Relaxed point defects in Cs4CaNa3Au8 (Pm)

Each is one defect in a periodic cell, named by the atoms that it adds and removes. Nearby atoms may have rearranged, and its site needn't be the most stable one. Unless it was free, the lattice is the bulk crystal's, which may come from another functional.

One Na vacancy (Au24Ca3Cs12Na8), relaxed in r2SCAN:
47
Lattice="8.992 4.7761 0.0015 -0.019 0 12.1184 8.9539 -9.5521 24.2382" pbc="T T T"
Na 4.516 2.366 1.434
Cs 1.137 -0.018 1.507
Na 8.964 2.245 4.86
Au 1.781 0 5
Au 6.971 2.424 7.134
Cs 3.21 -2.469 7.452
Au 6.095 -0.004 8.278
Au 1.643 0.001 9.873
Au 10.701 0.001 10.031
Cs 7.953 2.341 10.548
Ca 4.524 0.021 10.734
Au 2.787 -2.347 11.042
Au 6.352 0.019 13.068
Na 4.529 -2.333 13.544
Cs 10.135 0.005 13.622
Au 7.385 -2.352 14.301
Au 7.379 2.369 14.315
Au 2.826 -2.315 15.931
Au 11.814 -2.457 15.955
Cs 5.611 -4.764 16.664
Cs 5.595 0.011 16.696
Na 8.938 -2.233 16.982
Au 10.952 0.006 16.966
Au 6.926 -2.432 19.244
Au 7.006 -7.158 19.277
Na 8.874 -4.774 19.441
Cs 12.174 -2.307 19.591
Au 6.015 -4.795 20.505
Au 10.608 -4.774 22.014
Cs 7.917 -2.329 22.67
Cs 7.886 -7.167 22.75
Ca 13.472 -4.789 22.936
Ca 4.491 -4.778 22.978
Au 11.704 -7.17 23.133
Au 11.744 -2.421 23.193
Au 15.321 -4.808 25.232
Au 6.34 -4.755 25.259
Na 13.486 -2.416 25.692
Cs 10.088 -4.763 25.758
Au 7.341 -7.177 26.397
Au 11.753 -7.163 28.077
Cs 14.572 -4.8 28.802
Na 8.878 -7.165 28.984
Au 10.731 -4.775 29.245
Na 17.853 -4.772 31.554
Cs 12.245 -7.155 31.67
Au 14.986 -4.75 32.595
